Relaxed structures: F-43m InAs(110) on C2221 BaNb2O6(010)

3 cells of InAs(110) on 1 of BaNb2O6(010), with [1-1-2] along [100]; the film is strained by +3.9% and −2.4% in the plane and −0.6% along its normal. The learned potential PET-MAD placed the film on the substrate, for up to three pairs of terminations. DFT then relaxed up to 6 Å on each side of the interface, with the rest of the substrate held and the rest of the film rigid, and the same atoms of each slab alone.

The interface (33 As, 12 Ba, 33 In, 24 Nb and 72 O atoms), relaxed in r2SCAN+rVV10:
174
Lattice="7.7481 0 0 0 10.291 0 0 0 56" pbc="T T F"
O 2.145 5.665 7.289
O 5.612 9.771 7.281
O 6.029 2.461 8.448
O 1.72 2.679 8.451
Ba 3.873 7.713 8.457
O 0.125 0.293 8.689
Nb 5.693 0.52 8.702
Nb 2.049 4.622 8.708
O 7.624 4.846 8.688
O 3.744 0.775 8.813
O 4.002 4.357 8.83
Nb 1.81 0.953 9.205
Nb 5.935 4.185 9.206
Ba 0.001 7.717 9.15
O 2.163 6.31 9.841
O 5.583 9.124 9.838
O 5.578 6.231 9.853
O 2.17 9.202 9.854
O 5.97 1.124 10.965
O 1.719 1.225 11.025
O 6.029 3.915 11.026
O 1.778 4.018 10.97
O 7.736 6.285 11.547
O 0.013 9.147 11.55
Nb 2.041 5.707 11.722
Nb 5.713 9.727 11.72
Nb 5.865 6.056 11.773
Nb 1.888 9.38 11.775
O 3.888 5.453 12.02
O 3.862 9.976 12.019
Ba 3.875 2.573 12.114
O 2.237 7.697 12.515
O 5.515 7.737 12.516
Ba 0.002 2.572 12.603
O 1.502 0 13.489
O 6.291 0 13.489
O 1.457 5.146 13.489
O 6.247 5.146 13.489
Ba 0 7.718 14.375
O 2.228 2.57 14.458
O 5.52 2.576 14.458
O 3.87 0.347 14.947
O 3.878 4.798 14.947
Ba 3.874 7.718 15.057
Nb 5.663 0.748 15.183
Nb 1.812 0.793 15.238
Nb 2.086 4.397 15.183
Nb 5.936 4.353 15.238
O 0.008 1.198 15.445
O 7.74 3.948 15.445
O 1.688 6.265 15.947
O 6.06 9.172 15.947
O 6.064 6.263 15.976
O 1.685 9.174 15.976
O 5.559 1.117 17.121
O 2.19 4.028 17.121
O 2.186 1.119 17.15
O 5.562 4.026 17.15
O 3.866 6.343 17.653
O 3.882 9.093 17.653
Nb 2.062 5.938 17.859
Nb 5.96 5.894 17.915
Nb 1.788 9.543 17.915
Nb 5.686 9.498 17.859
Ba 0 2.573 18.04
O 0.004 5.493 18.15
O 7.744 9.944 18.15
O 1.646 7.715 18.639
O 6.102 7.721 18.639
Ba 3.874 2.573 18.722
O 2.417 0 19.608
O 5.376 0 19.608
O 2.373 5.146 19.608
O 5.331 5.146 19.608
Ba 3.879 7.707 20.453
O 1.633 2.583 20.598
O 6.122 2.551 20.588
O 0.013 0.305 21.061
O 7.739 4.826 21.06
Ba 0.017 7.731 21.144
Nb 1.778 0.831 21.288
Nb 5.973 4.3 21.271
Nb 5.686 0.647 21.409
Nb 2.065 4.48 21.411
O 3.888 1.162 21.568
O 3.869 3.986 21.553
O 5.554 6.358 22.07
O 2.25 9.097 22.06
O 5.639 9.171 22.13
O 2.098 6.243 22.157
O 1.703 1.055 23.235
O 6.024 4.064 23.217
O 6.113 1.155 23.262
O 1.65 3.959 23.256
Nb 5.585 6.001 23.882
O 0.11 9.251 23.944
Nb 2.194 9.415 23.887
Ba 3.872 2.539 23.979
O 7.635 6.029 24.077
O 3.855 5.438 24.227
Nb 6.04 9.627 24.239
Nb 1.746 5.777 24.259
O 3.933 9.959 24.252
O 2.257 7.652 24.566
O 5.524 7.739 24.682
Ba 7.701 2.638 24.75
O 6.304 0.327 25.769
O 1.693 4.746 25.79
As 2.259 1.058 26.848
As 5.221 4.375 26.878
As 0.122 7.727 27.025
In 2.666 3.698 27.403
In 5.45 6.939 27.479
In 7.625 10.26 27.497
In 3.597 0.256 29.035
In 6.359 3.662 29.18
As 3.713 7.911 29.196
As 6.144 1.058 29.331
In 1.166 7.071 29.289
As 1.158 4.458 29.384
As 2.409 0.987 31.329
As 5.029 4.489 31.346
In 7.587 0.243 31.403
In 5.028 7.126 31.381
As 7.585 7.914 31.407
In 2.502 3.603 31.46
In 3.727 0.231 33.524
As 6.276 1.042 33.523
In 6.309 3.662 33.524
As 1.111 4.473 33.523
In 1.144 7.092 33.524
As 3.693 7.903 33.523
In 7.601 0.231 35.663
As 2.402 1.042 35.663
In 2.435 3.662 35.663
As 4.985 4.473 35.663
In 5.018 7.092 35.663
As 7.567 7.903 35.663
In 3.727 0.231 37.803
As 6.276 1.042 37.803
In 6.309 3.662 37.803
As 1.111 4.473 37.803
In 1.144 7.092 37.803
As 3.693 7.903 37.803
In 7.601 0.231 39.943
As 2.402 1.042 39.942
In 2.435 3.662 39.943
As 4.985 4.473 39.942
In 5.018 7.092 39.943
As 7.567 7.903 39.942
In 3.727 0.231 42.082
As 6.276 1.042 42.082
In 6.309 3.662 42.082
As 1.111 4.473 42.082
In 1.144 7.092 42.082
As 3.693 7.903 42.082
In 7.619 0.224 44.187
As 2.427 1.026 44.241
In 2.454 3.655 44.187
As 5.01 4.456 44.241
In 5.036 7.085 44.187
As 7.593 7.887 44.241
As 6.26 1.031 46.33
As 1.094 4.461 46.33
As 3.677 7.891 46.33
In 3.711 0.216 46.438
In 6.293 3.646 46.438
In 1.128 7.077 46.438
In 2.803 3.407 47.993
In 5.385 6.837 47.993
In 0.22 10.268 47.993
As 2.552 0.918 48.727
As 5.135 4.349 48.727
As 7.717 7.779 48.727

The strained slab of F-43m InAs(110) alone (33 As and 33 In atoms), relaxed in r2SCAN+rVV10:
66
Lattice="7.7481 0 0 0 10.291 0 0 0 35.84" pbc="T T F"
As 2.547 0.938 6.987
As 5.13 4.368 6.987
As 7.712 7.798 6.986
In 2.8 3.421 7.723
In 5.383 6.852 7.723
In 0.217 10.282 7.723
In 3.702 0.234 9.272
In 6.285 3.665 9.272
In 1.119 7.095 9.272
As 6.256 1.045 9.393
As 1.091 4.475 9.393
As 3.673 7.906 9.393
In 7.613 0.235 11.532
As 2.424 1.037 11.478
In 2.447 3.665 11.532
As 5.007 4.467 11.478
In 5.03 7.096 11.532
As 7.59 7.897 11.478
In 3.72 0.244 13.641
As 6.27 1.055 13.64
In 6.303 3.674 13.641
As 1.105 4.485 13.64
In 1.138 7.105 13.641
As 3.687 7.916 13.64
In 7.595 0.244 15.78
As 2.396 1.055 15.78
In 2.429 3.674 15.78
As 4.979 4.485 15.78
In 5.012 7.105 15.78
As 7.561 7.916 15.78
In 3.72 0.244 17.92
As 6.27 1.055 17.919
In 6.303 3.674 17.92
As 1.105 4.485 17.919
In 1.138 7.105 17.92
As 3.687 7.916 17.919
In 7.595 0.244 20.06
As 2.396 1.055 20.059
In 2.429 3.674 20.06
As 4.979 4.485 20.059
In 5.012 7.105 20.06
As 7.561 7.916 20.059
In 3.72 0.244 22.199
As 6.27 1.055 22.199
In 6.303 3.674 22.199
As 1.105 4.485 22.199
In 1.138 7.105 22.199
As 3.687 7.916 22.199
In 7.613 0.237 24.304
In 2.447 3.667 24.304
In 5.03 7.098 24.304
As 2.421 1.039 24.358
As 5.004 4.469 24.358
As 7.587 7.899 24.358
As 6.254 1.043 26.446
As 1.088 4.474 26.446
As 3.671 7.904 26.446
In 3.705 0.229 26.555
In 6.287 3.659 26.555
In 1.122 7.089 26.555
In 2.797 3.42 28.11
In 5.379 6.85 28.11
In 0.214 10.28 28.11
As 2.546 0.931 28.843
As 5.129 4.361 28.843
As 7.711 7.792 28.843
